Relaxed crystal structures

Na3TiOF5 (P21), relaxed in r2SCAN:
{"group": "P2_1", "cell": {"a": 5.5, "b": 5.706, "c": 7.948, "beta": 90.11}, "sites": [["Ti", "2a", 0.7572, 0.005, 0.7672], ["O", "2a", 0.8433, 0.0543, 0.9697], ["F", "2a", 0.6419, 0.9452, 0.5209], ["F", "2a", 0.4457, 0.1613, 0.7872], ["F", "2a", 0.0397, 0.8323, 0.6959], ["F", "2a", 0.905, 0.286, 0.6771], ["F", "2a", 0.5928, 0.7087, 0.8083], ["Na", "2a", 0.7527, 0.0023, 0.2536], ["Na", "2a", 0.2522, 0.9558, 0.9939], ["Na", "2a", 0.2514, 0.0618, 0.5053]]}

Na2LiAlF6 (P21/c), relaxed in r2SCAN:
{"group": "P2_1/n", "cell": {"a": 5.222, "b": 5.337, "c": 7.419, "beta": 90.14}, "sites": [["Al", "2a", 0, 0, 0], ["Li", "2d", 0, 0, 0.5], ["Na", "4e", 0.5109, 0.9532, 0.2497], ["F", "4e", 0.0798, 0.0216, 0.2364], ["F", "4e", 0.7214, 0.1939, 0.0397], ["F", "4e", 0.19, 0.2772, 0.9569]]}

Na3Li3Al2F12 (Ia-3d), relaxed in r2SCAN:
{"group": "Ia-3d", "cell": {"a": 12.044}, "sites": [["Al", "16a", 0, 0, 0], ["Na", "24c", 0.125, 0, 0.25], ["Li", "24d", 0.375, 0, 0.25], ["F", "96h", 0.9703, 0.0452, 0.1404]]}

Na2CaMgF6 (P21/c), relaxed in r2SCAN:
{"group": "P2_1/n", "cell": {"a": 5.502, "b": 5.75, "c": 7.969, "beta": 89.66}, "sites": [["Mg", "2a", 0, 0, 0], ["Ca", "2d", 0, 0, 0.5], ["Na", "4e", 0.5172, 0.9422, 0.2466], ["F", "4e", 0.1215, 0.0579, 0.2332], ["F", "4e", 0.7072, 0.1803, 0.0586], ["F", "4e", 0.1742, 0.2891, 0.9291]]}

Na5LiAl2F12 (R3), relaxed in r2SCAN:
{"group": "R3", "cell": {"a": 5.378, "c": 26.861}, "sites": [["Al", "3a", 0, 0, 0.995], ["Al", "3a", 0, 0, 0.5012], ["Li", "3a", 0, 0, 0.2538], ["Na", "3a", 0, 0, 0.7481], ["Na", "3a", 0, 0, 0.1416], ["Na", "3a", 0, 0, 0.3848], ["Na", "3a", 0, 0, 0.6261], ["Na", "3a", 0, 0, 0.8826], ["F", "9b", 0.9385, 0.6964, 0.032], ["F", "9b", 0.0705, 0.3024, 0.9548], ["F", "9b", 0.9249, 0.6911, 0.5388], ["F", "9b", 0.0587, 0.2955, 0.4613]]}

Na4LiMg2AlF12 (R3), relaxed in r2SCAN:
{"group": "R3", "cell": {"a": 5.332, "c": 26.655}, "sites": [["Mg", "3a", 0, 0, 0], ["Al", "3a", 0, 0, 0.4987], ["Li", "3a", 0, 0, 0.2484], ["Mg", "3a", 0, 0, 0.7498], ["Na", "3a", 0, 0, 0.1214], ["Na", "3a", 0, 0, 0.3537], ["Na", "3a", 0, 0, 0.6147], ["Na", "3a", 0, 0, 0.8893], ["F", "9b", 0.9259, 0.6733, 0.0444], ["F", "9b", 0.0808, 0.3292, 0.957], ["F", "9b", 0.9221, 0.6906, 0.5365], ["F", "9b", 0.0844, 0.3156, 0.4598]]}

Na5Mg2AlF12 (R3), relaxed in r2SCAN:
{"group": "R3", "cell": {"a": 5.413, "c": 27.226}, "sites": [["Mg", "3a", 0, 0, 0.003], ["Al", "3a", 0, 0, 0.496], ["Na", "3a", 0, 0, 0.2446], ["Mg", "3a", 0, 0, 0.7504], ["Na", "3a", 0, 0, 0.1149], ["Na", "3a", 0, 0, 0.3545], ["Na", "3a", 0, 0, 0.6129], ["Na", "3a", 0, 0, 0.8934], ["F", "9b", 0.9289, 0.6751, 0.0465], ["F", "9b", 0.0592, 0.3164, 0.9608], ["F", "9b", 0.9524, 0.7084, 0.5342], ["F", "9b", 0.0717, 0.3099, 0.4582]]}

Na3ScF6 (P21/c), relaxed in r2SCAN:
{"group": "P2_1/n", "cell": {"a": 5.535, "b": 5.793, "c": 8.044, "beta": 91.16}, "sites": [["Sc", "2a", 0, 0, 0], ["Na", "2d", 0, 0, 0.5], ["Na", "4e", 0.5194, 0.9402, 0.2402], ["F", "4e", 0.1287, 0.0678, 0.2319], ["F", "4e", 0.7023, 0.1796, 0.055], ["F", "4e", 0.1718, 0.2861, 0.9198]]}

Na4LiMg2AlF12 (P-1), relaxed in r2SCAN:
{"group": "P-1", "cell": {"a": 5.295, "b": 5.461, "c": 7.468, "alpha": 90.57, "beta": 90.01, "gamma": 90.11}, "sites": [["Al", "1a", 0, 0, 0], ["Li", "1e", 0.5, 0.5, 0], ["Mg", "1b", 0, 0, 0.5], ["Mg", "1h", 0.5, 0.5, 0.5], ["Na", "2i", 0.5133, 0.9367, 0.2434], ["Na", "2i", 0.9924, 0.4569, 0.2427], ["F", "2i", 0.0891, 0.0257, 0.2374], ["F", "2i", 0.7266, 0.1849, 0.0448], ["F", "2i", 0.1812, 0.2714, 0.9547], ["F", "2i", 0.4128, 0.5286, 0.2477], ["F", "2i", 0.8056, 0.7023, 0.4537], ["F", "2i", 0.3006, 0.8037, 0.5483]]}

Na4LiMg2AlF12 (P21), relaxed in r2SCAN:
{"group": "P2_1", "cell": {"a": 5.289, "b": 5.444, "c": 14.971, "beta": 90.06}, "sites": [["Al", "2a", 0.7481, 0, 0.8788], ["Li", "2a", 0.2558, 0.5047, 0.8753], ["Mg", "2a", 0.7515, 0.0067, 0.6264], ["Mg", "2a", 0.2491, 0.5079, 0.6289], ["Na", "2a", 0.2576, 0.9508, 0.0007], ["Na", "2a", 0.236, 0.0652, 0.7573], ["Na", "2a", 0.7595, 0.5472, 0.7571], ["Na", "2a", 0.2644, 0.9555, 0.4994], ["F", "2a", 0.8313, 0.0233, 0.9953], ["F", "2a", 0.6629, 0.978, 0.7593], ["F", "2a", 0.3394, 0.4757, 0.7537], ["F", "2a", 0.8434, 0.0378, 0.4991], ["F", "2a", 0.4723, 0.1874, 0.8984], ["F", "2a", 0.0222, 0.8115, 0.8569], ["F", "2a", 0.9325, 0.2726, 0.8559], ["F", "2a", 0.5633, 0.727, 0.8997], ["F", "2a", 0.5511, 0.711, 0.6034], ["F", "2a", 0.945, 0.3054, 0.6519], ["F", "2a", 0.0501, 0.8079, 0.6533], ["F", "2a", 0.4492, 0.2075, 0.603]]}
